Relaxed structures from a DFT study of Hacac adsorbed on Ru(10-15)

They can include metastable forms and reference structures, such as a clean host or a free molecule. Learned potentials proposed many of the starting structures, and made any amorphous part.

A slab (C5H8O2Ru80), relaxed in rev-vdW-DF2 with the first 40 atoms held:
95
Lattice="12.5651 0 0 -1.1695 10.7792 0 0 0 25" pbc="T T F"
Ru 6.883 0.747 6
Ru 6.591 3.442 6
Ru 6.299 6.136 6
Ru 6.006 8.831 6
Ru 0.308 0.034 6.134
Ru 0.016 2.728 6.134
Ru -0.276 5.423 6.134
Ru -0.569 8.118 6.134
Ru 4.544 1.856 6.803
Ru 4.252 4.551 6.803
Ru 3.96 7.246 6.803
Ru 3.667 9.941 6.803
Ru 10.535 1.143 6.937
Ru 10.242 3.838 6.937
Ru 9.95 6.533 6.937
Ru 9.657 9.227 6.937
Ru 2.498 0.271 7.607
Ru 2.205 2.966 7.607
Ru 1.913 5.661 7.607
Ru 1.621 8.355 7.607
Ru 8.196 2.252 7.741
Ru 7.903 4.947 7.741
Ru 7.611 7.642 7.741
Ru 7.318 10.337 7.741
Ru 0.159 1.381 8.411
Ru -0.134 4.075 8.411
Ru -0.426 6.77 8.411
Ru -0.718 9.465 8.411
Ru 6.149 0.667 8.544
Ru 5.857 3.362 8.544
Ru 5.564 6.057 8.544
Ru 5.272 8.752 8.544
Ru 10.385 2.49 9.214
Ru 10.092 5.185 9.214
Ru 9.8 7.88 9.214
Ru 9.508 10.574 9.214
Ru 3.81 1.777 9.348
Ru 3.518 4.471 9.348
Ru 3.225 7.166 9.348
Ru 2.933 9.861 9.348
Ru 8.346 0.907 10.005
Ru 8.054 3.606 10.009
Ru 7.765 6.297 10.01
Ru 7.471 8.988 10.005
Ru 1.764 0.188 10.112
Ru 1.477 2.886 10.117
Ru 1.179 5.58 10.12
Ru 0.891 8.272 10.114
Ru 6.003 2.017 10.793
Ru 5.713 4.713 10.792
Ru 5.42 7.404 10.795
Ru 5.127 10.1 10.791
Ru 11.974 1.305 10.945
Ru 11.382 6.691 10.949
Ru 11.11 9.386 10.946
Ru 11.679 3.988 10.952
Ru 3.928 0.43 11.647
Ru 3.633 3.123 11.647
Ru 3.343 5.817 11.643
Ru 3.053 8.505 11.646
Ru 9.624 2.415 11.721
Ru 9.335 5.106 11.737
Ru 9.053 7.806 11.727
Ru 8.749 10.495 11.712
Ru 1.611 1.556 12.312
Ru 1.268 4.217 12.333
Ru 0.986 6.926 12.325
Ru 0.767 9.597 12.304
Ru 7.549 0.828 12.468
Ru 7.257 3.513 12.473
Ru 6.968 6.211 12.473
Ru 6.67 8.905 12.468
Ru 11.891 2.639 13.114
Ru 11.593 5.342 13.097
Ru 11.32 8.064 13.14
Ru 11.015 10.771 13.129
Ru 5.322 1.943 13.231
Ru 5.027 4.638 13.228
Ru 4.739 7.333 13.231
Ru 4.448 10.026 13.226
H 7.887 10.725 14.85
H 10.036 2.05 14.868
C 11.16 0.42 14.955
O 10.985 1.86 15.05
O 11.152 8.428 15.147
C 12.515 0.063 15.303
H 8.938 9.369 15.329
C -0.696 9.514 15.33
H 1.164 8.423 15.365
C 8.781 10.45 15.433
H 0.633 0.858 15.612
H 1.356 10.194 15.582
C 0.722 9.325 15.807
H 8.6 10.682 16.499
H 0.693 9.191 16.902

A slab (C5H8O2Ru80), relaxed in rev-vdW-DF2 with the first 40 atoms held:
95
Lattice="12.5651 0 0 -1.1695 10.7792 0 0 0 25" pbc="T T F"
Ru 6.883 0.747 6
Ru 6.591 3.442 6
Ru 6.299 6.136 6
Ru 6.006 8.831 6
Ru 0.308 0.034 6.134
Ru 0.016 2.728 6.134
Ru -0.276 5.423 6.134
Ru -0.569 8.118 6.134
Ru 4.544 1.856 6.803
Ru 4.252 4.551 6.803
Ru 3.96 7.246 6.803
Ru 3.667 9.941 6.803
Ru 10.535 1.143 6.937
Ru 10.242 3.838 6.937
Ru 9.95 6.533 6.937
Ru 9.657 9.227 6.937
Ru 2.498 0.271 7.607
Ru 2.205 2.966 7.607
Ru 1.913 5.661 7.607
Ru 1.621 8.355 7.607
Ru 8.196 2.252 7.741
Ru 7.903 4.947 7.741
Ru 7.611 7.642 7.741
Ru 7.318 10.337 7.741
Ru 0.159 1.381 8.411
Ru -0.134 4.075 8.411
Ru -0.426 6.77 8.411
Ru -0.718 9.465 8.411
Ru 6.149 0.667 8.544
Ru 5.857 3.362 8.544
Ru 5.564 6.057 8.544
Ru 5.272 8.752 8.544
Ru 10.385 2.49 9.214
Ru 10.092 5.185 9.214
Ru 9.8 7.88 9.214
Ru 9.508 10.574 9.214
Ru 3.81 1.777 9.348
Ru 3.518 4.471 9.348
Ru 3.225 7.166 9.348
Ru 2.933 9.861 9.348
Ru 8.347 0.909 10.008
Ru 8.06 3.6 10.01
Ru 7.761 6.291 10.003
Ru 7.47 8.993 10.007
Ru 1.768 0.192 10.118
Ru 1.472 2.884 10.116
Ru 1.185 5.58 10.114
Ru 0.885 8.278 10.115
Ru 6.005 2.016 10.793
Ru 5.712 4.709 10.794
Ru 5.42 7.406 10.793
Ru 5.125 10.1 10.793
Ru 11.39 6.696 10.942
Ru 11.103 9.391 10.932
Ru 11.97 1.295 10.952
Ru 11.678 3.993 10.953
Ru 3.924 0.425 11.649
Ru 3.633 3.119 11.645
Ru 3.349 5.811 11.644
Ru 3.049 8.51 11.648
Ru 9.632 2.406 11.738
Ru 9.339 5.111 11.737
Ru 9.022 7.792 11.713
Ru 8.764 10.5 11.711
Ru 1.576 1.534 12.327
Ru 1.293 4.227 12.32
Ru 1.032 6.908 12.301
Ru 0.726 9.637 12.312
Ru 7.546 0.822 12.469
Ru 7.259 3.517 12.471
Ru 6.966 6.21 12.47
Ru 6.67 8.903 12.469
Ru 11.894 2.668 13.102
Ru 11.625 5.361 13.114
Ru 11.281 8.009 13.13
Ru 11.026 10.706 13.14
Ru 5.321 1.941 13.229
Ru 5.031 4.634 13.231
Ru 4.739 7.33 13.229
Ru 4.445 10.027 13.231
H 8.395 10.585 15.03
C -0.61 7.525 15.115
H 8.062 8.823 15.08
C 10.6 7.997 15.207
C 10.163 9.362 15.19
O 10.97 10.402 15.164
O -0.587 6.076 15.261
H 1.52 7.848 15.278
H 0.341 5.803 15.407
H 9.815 7.251 15.368
C 8.709 9.627 15.465
H 0.51 9.276 15.618
C 0.58 8.188 15.744
H 8.573 9.684 16.56
H 0.612 7.964 16.827

A slab (C5H8O2Ru80), relaxed in rev-vdW-DF2 with the first 40 atoms held:
95
Lattice="12.5651 0 0 -1.1695 10.7792 0 0 0 25" pbc="T T F"
Ru 6.883 0.747 6
Ru 6.591 3.442 6
Ru 6.299 6.136 6
Ru 6.006 8.831 6
Ru 0.308 0.034 6.134
Ru 0.016 2.728 6.134
Ru -0.276 5.423 6.134
Ru -0.569 8.118 6.134
Ru 4.544 1.856 6.803
Ru 4.252 4.551 6.803
Ru 3.96 7.246 6.803
Ru 3.667 9.941 6.803
Ru 10.535 1.143 6.937
Ru 10.242 3.838 6.937
Ru 9.95 6.533 6.937
Ru 9.657 9.227 6.937
Ru 2.498 0.271 7.607
Ru 2.205 2.966 7.607
Ru 1.913 5.661 7.607
Ru 1.621 8.355 7.607
Ru 8.196 2.252 7.741
Ru 7.903 4.947 7.741
Ru 7.611 7.642 7.741
Ru 7.318 10.337 7.741
Ru 0.159 1.381 8.411
Ru -0.134 4.075 8.411
Ru -0.426 6.77 8.411
Ru -0.718 9.465 8.411
Ru 6.149 0.667 8.544
Ru 5.857 3.362 8.544
Ru 5.564 6.057 8.544
Ru 5.272 8.752 8.544
Ru 10.385 2.49 9.214
Ru 10.092 5.185 9.214
Ru 9.8 7.88 9.214
Ru 9.508 10.574 9.214
Ru 3.81 1.777 9.348
Ru 3.518 4.471 9.348
Ru 3.225 7.166 9.348
Ru 2.933 9.861 9.348
Ru 8.345 0.906 10.006
Ru 8.052 3.605 10.005
Ru 7.767 6.297 10.01
Ru 7.47 8.987 10.006
Ru 1.766 0.192 10.123
Ru 1.473 2.882 10.121
Ru 1.185 5.578 10.114
Ru 0.892 8.276 10.115
Ru 6.001 2.015 10.795
Ru 5.713 4.711 10.793
Ru 5.42 7.406 10.794
Ru 5.127 10.101 10.792
Ru 11.983 1.3 10.933
Ru 11.679 3.989 10.94
Ru 11.385 6.693 10.953
Ru 11.091 9.386 10.952
Ru 3.927 0.427 11.649
Ru 3.632 3.12 11.648
Ru 3.345 5.817 11.645
Ru 3.052 8.51 11.644
Ru 9.621 2.411 11.711
Ru 9.338 5.096 11.74
Ru 9.045 7.803 11.744
Ru 8.749 10.496 11.712
Ru 1.607 1.537 12.317
Ru 1.3 4.241 12.313
Ru 1.007 6.927 12.313
Ru 0.733 9.593 12.319
Ru 7.544 0.823 12.469
Ru 7.256 3.516 12.47
Ru 6.965 6.211 12.472
Ru 6.671 8.904 12.469
Ru 11.881 2.66 13.127
Ru 11.609 5.364 13.095
Ru 11.324 8.032 13.094
Ru 10.977 10.748 13.134
Ru 5.322 1.944 13.233
Ru 5.029 4.637 13.228
Ru 4.739 7.332 13.231
Ru 4.446 10.024 13.23
H 9.136 0.373 15.049
C 11.276 0.672 15.097
O 12.458 0.04 15.174
C 11.251 2.129 15.16
H 8.922 9.647 15.168
H 10.274 2.603 15.3
C -0.145 2.923 15.348
H 11.437 4.862 15.365
H 0.944 1.372 15.541
H 0.678 4.906 15.526
C 8.867 10.696 15.489
O 1.054 2.357 15.669
C -0.234 4.355 15.794
H 8.766 10.723 16.59
H -0.352 4.409 16.892

A slab (C5H8O2Ru80), relaxed in rev-vdW-DF2 with the first 40 atoms held:
95
Lattice="12.5651 0 0 -1.1695 10.7792 0 0 0 25" pbc="T T F"
Ru 6.883 0.747 6
Ru 6.591 3.442 6
Ru 6.299 6.136 6
Ru 6.006 8.831 6
Ru 0.308 0.034 6.134
Ru 0.016 2.728 6.134
Ru -0.276 5.423 6.134
Ru -0.569 8.118 6.134
Ru 4.544 1.856 6.803
Ru 4.252 4.551 6.803
Ru 3.96 7.246 6.803
Ru 3.667 9.941 6.803
Ru 10.535 1.143 6.937
Ru 10.242 3.838 6.937
Ru 9.95 6.533 6.937
Ru 9.657 9.227 6.937
Ru 2.498 0.271 7.607
Ru 2.205 2.966 7.607
Ru 1.913 5.661 7.607
Ru 1.621 8.355 7.607
Ru 8.196 2.252 7.741
Ru 7.903 4.947 7.741
Ru 7.611 7.642 7.741
Ru 7.318 10.337 7.741
Ru 0.159 1.381 8.411
Ru -0.134 4.075 8.411
Ru -0.426 6.77 8.411
Ru -0.718 9.465 8.411
Ru 6.149 0.667 8.544
Ru 5.857 3.362 8.544
Ru 5.564 6.057 8.544
Ru 5.272 8.752 8.544
Ru 10.385 2.49 9.214
Ru 10.092 5.185 9.214
Ru 9.8 7.88 9.214
Ru 9.508 10.574 9.214
Ru 3.81 1.777 9.348
Ru 3.518 4.471 9.348
Ru 3.225 7.166 9.348
Ru 2.933 9.861 9.348
Ru 8.35 0.906 10.012
Ru 8.057 3.6 10.004
Ru 7.759 6.295 10.012
Ru 7.473 8.986 10.031
Ru 1.769 0.194 10.114
Ru 1.478 2.886 10.112
Ru 1.182 5.579 10.111
Ru 0.89 8.275 10.113
Ru 6.001 2.011 10.783
Ru 5.71 4.714 10.787
Ru 5.414 7.406 10.799
Ru 5.124 10.104 10.771
Ru 11.971 1.299 10.934
Ru 11.679 3.995 10.932
Ru 11.383 6.688 10.935
Ru 11.092 9.384 10.933
Ru 3.918 0.409 11.646
Ru 3.336 5.817 11.648
Ru 3.038 8.516 11.615
Ru 9.631 2.409 11.742
Ru 3.636 3.122 11.66
Ru 9.334 5.104 11.744
Ru 9.047 7.791 11.737
Ru 8.754 10.492 11.734
Ru 1.576 1.534 12.327
Ru 1.286 4.229 12.325
Ru 0.987 6.921 12.322
Ru 0.704 9.617 12.323
Ru 7.563 0.849 12.448
Ru 7.265 3.515 12.458
Ru 6.991 6.185 12.457
Ru 6.67 8.912 12.507
Ru 11.886 2.652 13.079
Ru 11.596 5.347 13.081
Ru 11.302 8.044 13.081
Ru 11.01 10.737 13.079
Ru 5.31 1.96 13.208
Ru 5.032 4.6 13.216
Ru 4.642 7.236 13.28
Ru 4.42 10.084 13.323
O 6.843 9.134 14.748
H 8.316 0.977 15.014
H 6.473 8.226 15.029
C 5.805 10.061 15.065
O 5.22 7.229 15.268
C 4.207 8.119 15.31
H 2.64 6.637 15.405
C 4.531 9.532 15.426
H 2.069 8.325 15.528
C 7.539 0.537 15.663
H 6.755 1.291 15.821
C 2.874 7.632 15.81
H 3.842 10.173 15.985
H 8.013 0.299 16.633
H 2.909 7.55 16.912

A slab (C5H8O2Ru80), relaxed in rev-vdW-DF2 with the first 40 atoms held:
95
Lattice="12.5651 0 0 -1.1695 10.7792 0 0 0 25" pbc="T T F"
Ru 6.883 0.747 6
Ru 6.591 3.442 6
Ru 6.299 6.136 6
Ru 6.006 8.831 6
Ru 0.308 0.034 6.134
Ru 0.016 2.728 6.134
Ru -0.276 5.423 6.134
Ru -0.569 8.118 6.134
Ru 4.544 1.856 6.803
Ru 4.252 4.551 6.803
Ru 3.96 7.246 6.803
Ru 3.667 9.941 6.803
Ru 10.535 1.143 6.937
Ru 10.242 3.838 6.937
Ru 9.95 6.533 6.937
Ru 9.657 9.227 6.937
Ru 2.498 0.271 7.607
Ru 2.205 2.966 7.607
Ru 1.913 5.661 7.607
Ru 1.621 8.355 7.607
Ru 8.196 2.252 7.741
Ru 7.903 4.947 7.741
Ru 7.611 7.642 7.741
Ru 7.318 10.337 7.741
Ru 0.159 1.381 8.411
Ru -0.134 4.075 8.411
Ru -0.426 6.77 8.411
Ru -0.718 9.465 8.411
Ru 6.149 0.667 8.544
Ru 5.857 3.362 8.544
Ru 5.564 6.057 8.544
Ru 5.272 8.752 8.544
Ru 10.385 2.49 9.214
Ru 10.092 5.185 9.214
Ru 9.8 7.88 9.214
Ru 9.508 10.574 9.214
Ru 3.81 1.777 9.348
Ru 3.518 4.471 9.348
Ru 3.225 7.166 9.348
Ru 2.933 9.861 9.348
Ru 8.356 0.912 10.002
Ru 8.054 3.609 10.033
Ru 7.762 6.296 10.009
Ru 7.472 8.992 10.004
Ru 1.761 0.191 10.111
Ru 1.469 2.888 10.107
Ru 1.185 5.582 10.113
Ru 0.892 8.276 10.112
Ru 6.005 2.021 10.779
Ru 5.721 4.718 10.798
Ru 5.418 7.405 10.796
Ru 5.105 10.097 10.797
Ru 11.973 1.298 10.934
Ru 11.68 3.996 10.933
Ru 11.387 6.689 10.933
Ru 11.095 9.382 10.932
Ru 3.896 0.403 11.619
Ru 3.616 3.131 11.622
Ru 3.04 8.523 11.64
Ru 9.646 2.417 11.724
Ru 9.344 5.113 11.743
Ru 3.339 5.824 11.656
Ru 9.041 7.799 11.746
Ru 8.766 10.496 11.715
Ru 1.585 1.534 12.318
Ru 1.284 4.229 12.326
Ru 0.999 6.922 12.324
Ru 0.698 9.615 12.322
Ru 7.585 0.786 12.446
Ru 7.271 3.513 12.517
Ru 6.975 6.228 12.469
Ru 6.679 8.872 12.456
Ru 11.889 2.653 13.079
Ru 11.595 5.35 13.08
Ru 11.295 8.044 13.081
Ru 11.011 10.736 13.082
Ru 5.227 2.008 13.231
Ru 4.965 4.689 13.223
Ru 4.732 7.35 13.221
Ru 4.462 10.075 13.285
O 8.047 0.597 14.46
H 8.006 2.151 14.695
O 7.488 3.036 14.774
C 6.846 0.13 14.97
C 6.158 2.606 15.06
C 5.876 1.2 15.237
H 5.46 4.657 15.35
H 6.475 9.01 15.617
H 5.018 0.947 15.868
C 5.431 3.652 15.855
H 4.386 3.373 16.038
C 5.838 9.816 16.006
H 4.867 9.391 16.304
H 5.939 3.833 16.821
H 6.322 10.235 16.909
